Relaxed structures: CsRbTe3

Films of CsRbTe3 with (110) faces were cut to different thicknesses. Each has the bulk's composition, and bare surfaces. Indices refer to the conventional cell of the ordered crystal (Cmc21). The in-plane lattice was held at the bulk's, and all atoms relaxed.

The (110) surface of CsRbTe3 (Cmc21), 6.8 Å film, relaxed in HSE06:
10
Lattice="7.3958 0 0 0 8.6316 0 0 0 18.7959" pbc="T T F"
Cs 0.633 0.162 6.476
Te 4.322 1.084 6.585
Te 2.757 2.864 7.995
Te 0.361 5.606 8.649
Rb 3.927 6.785 8.959
Rb 5.88 2.469 9.837
Te 2.05 1.29 10.147
Te 7.05 7.179 10.801
Te 5.485 5.4 12.211
Cs 1.778 4.478 12.32

The (110) surface of CsRbTe3 (Cmc21), 6.8 Å film, relaxed in PBEsol:
10
Lattice="7.2311 0 0 0 8.2648 0 0 0 18.7959" pbc="T T F"
Cs 0.616 0.165 6.52
Te 4.241 1.111 6.639
Te 2.631 2.843 8.128
Te 0.422 5.227 8.602
Rb 3.885 6.454 8.894
Rb 5.703 2.322 9.902
Te 1.936 1.095 10.194
Te 6.958 6.976 10.668
Te 5.348 5.243 12.156
Cs 1.741 4.297 12.276

The (110) surface of CsRbTe3 (Cmc21), 6.8 Å film, relaxed in r2SCAN:
10
Lattice="7.3641 0 0 0 8.5902 0 0 0 18.7959" pbc="T T F"
Cs 0.651 0.16 6.461
Te 4.351 1.127 6.601
Te 2.738 2.877 8.039
Te 0.353 5.536 8.62
Rb 3.911 6.722 8.923
Rb 5.854 2.427 9.873
Te 2.048 1.241 10.176
Te 7.027 7.172 10.756
Te 5.415 5.422 12.194
Cs 1.75 4.455 12.335

The (110) surface of CsRbTe3 (Cmc21), 13.7 Å film, relaxed in HSE06:
20
Lattice="7.3958 0 0 0 8.6316 0 0 0 25.6324" pbc="T T F"
Cs 0.688 0.13 6.371
Te 4.401 1.038 6.385
Te 2.886 2.824 7.815
Te 0.358 5.624 8.663
Rb 3.992 6.716 8.737
Te 2.058 1.241 9.909
Rb 5.879 2.455 9.93
Te 7.037 7.32 10.735
Cs 1.605 4.335 12.198
Te 5.351 5.635 12.161
Cs 3.218 0.02 13.435
Te 6.867 1.319 13.471
Te 5.182 3.004 14.898
Te 2.765 5.557 15.723
Rb 6.339 6.771 15.703
Rb 0.831 2.4 16.896
Te 4.465 1.308 16.97
Te 1.936 7.14 17.818
Te 0.421 5.353 19.247
Cs 4.135 4.445 19.261

The (110) surface of CsRbTe3 (Cmc21), 13.7 Å film, relaxed in PBEsol:
20
Lattice="7.2311 0 0 0 8.2648 0 0 0 25.6324" pbc="T T F"
Cs 0.59 0.122 6.483
Te 4.234 1.125 6.566
Te 2.593 2.822 8.036
Te 0.323 5.306 8.726
Rb 3.873 6.425 8.811
Rb 5.631 2.355 9.96
Te 1.844 1.072 10.068
Te 6.842 7.079 10.824
Cs 1.544 4.13 12.188
Te 5.187 5.296 12.288
Te 6.759 1.164 13.345
Cs 3.171 8.262 13.445
Te 5.104 2.946 14.809
Te 2.871 5.205 15.564
Rb 6.315 6.488 15.672
Rb 0.842 2.292 16.822
Te 4.392 1.174 16.906
Te 2.122 6.955 17.596
Cs 4.125 4.255 19.149
Te 0.481 5.257 19.066

The (110) surface of CsRbTe3 (Cmc21), 13.7 Å film, relaxed in r2SCAN:
20
Lattice="7.3641 0 0 0 8.5902 0 0 0 25.6324" pbc="T T F"
Cs 0.753 0.12 6.348
Te 4.48 1.112 6.429
Te 2.875 2.855 7.851
Te 0.374 5.57 8.638
Rb 4.002 6.671 8.724
Te 2.076 1.208 9.932
Rb 5.874 2.425 9.932
Te 7.026 7.289 10.726
Cs 1.621 4.3 12.196
Te 5.318 5.59 12.16
Cs 3.181 0.004 13.436
Te 6.848 1.295 13.473
Te 5.139 2.993 14.907
Te 2.726 5.503 15.7
Rb 6.292 6.72 15.7
Rb 0.8 2.376 16.908
Te 4.428 1.275 16.995
Te 1.927 7.15 17.781
Te 0.322 5.407 19.204
Cs 4.049 4.416 19.284

The (110) surface of CsRbTe3 (Cmc21), 20.5 Å film, relaxed in HSE06:
30
Lattice="7.3958 0 0 0 8.6316 0 0 0 32.4689" pbc="T T F"
Cs 0.703 0.121 6.26
Te 4.415 1.024 6.262
Te 2.908 2.815 7.695
Te 0.388 5.609 8.549
Rb 4.014 6.708 8.619
Te 2.082 1.241 9.798
Rb 5.905 2.447 9.805
Te 7.062 7.301 10.622
Te 5.382 5.605 12.043
Cs 1.647 4.328 12.113
Te 6.933 1.295 13.328
Cs 3.256 8.63 13.311
Te 5.26 2.982 14.749
Rb 6.388 6.75 15.549
Te 2.765 5.592 15.685
Te 4.468 1.276 16.784
Rb 0.846 2.434 16.92
Te 1.973 7.298 17.719
Te 0.301 5.611 19.141
Cs 3.978 4.314 19.158
Cs 5.587 0.013 20.356
Te 1.852 1.289 20.425
Te 0.171 2.985 21.847
Te 5.152 5.557 22.671
Rb 1.328 6.763 22.664
Rb 3.22 2.392 23.85
Te 6.846 1.293 23.92
Te 4.325 7.131 24.773
Cs 6.53 4.437 26.209
Te 2.819 5.34 26.207

The (110) surface of CsRbTe3 (Cmc21), 20.5 Å film, relaxed in PBEsol:
30
Lattice="7.2311 0 0 0 8.2648 0 0 0 32.4689" pbc="T T F"
Cs 0.6 0.112 6.484
Te 4.242 1.118 6.555
Te 2.604 2.82 8.024
Te 0.349 5.304 8.737
Rb 3.89 6.426 8.808
Rb 5.643 2.356 9.944
Te 1.852 1.086 10.065
Te 6.858 7.079 10.831
Cs 1.561 4.127 12.237
Te 5.186 5.28 12.266
Te 6.747 1.17 13.321
Cs 3.142 8.231 13.413
Te 5.047 2.942 14.735
Rb 6.294 6.468 15.613
Te 2.774 5.278 15.664
Te 4.298 1.146 16.805
Rb 0.779 2.335 16.856
Te 2.025 7.075 17.734
Cs 3.931 4.098 19.056
Te 0.326 5.302 19.148
Te 1.887 1.148 20.202
Cs 5.511 8.26 20.232
Te 0.215 2.947 21.638
Te 5.22 5.218 22.404
Rb 1.43 6.489 22.525
Te 6.724 1.171 23.732
Rb 3.183 2.293 23.661
Te 4.469 6.953 24.445
Te 2.83 5.25 25.914
Cs 6.472 4.244 25.985

The (110) surface of CsRbTe3 (Cmc21), 20.5 Å film, relaxed in r2SCAN:
30
Lattice="7.3641 0 0 0 8.5902 0 0 0 32.4689" pbc="T T F"
Cs 0.738 0.11 6.235
Te 4.462 1.09 6.309
Te 2.868 2.844 7.732
Te 0.378 5.556 8.524
Rb 3.997 6.664 8.616
Te 2.074 1.214 9.827
Rb 5.877 2.419 9.812
Te 7.037 7.276 10.615
Cs 1.649 4.305 12.121
Te 5.338 5.565 12.05
Te 6.922 1.277 13.327
Cs 3.232 8.586 13.313
Te 5.226 2.983 14.748
Rb 6.36 6.712 15.548
Te 2.745 5.55 15.659
Te 4.458 1.255 16.81
Rb 0.843 2.417 16.921
Te 1.977 7.279 17.721
Te 0.28 5.573 19.142
Cs 3.971 4.291 19.156
Cs 5.554 0.01 20.348
Te 1.865 1.27 20.419
Te 0.166 2.981 21.854
Te 5.128 5.509 22.642
Rb 1.325 6.714 22.657
Te 6.825 1.261 23.945
Rb 3.205 2.369 23.852
Te 4.335 7.139 24.737
Cs 6.465 4.405 26.234
Te 2.74 5.385 26.16
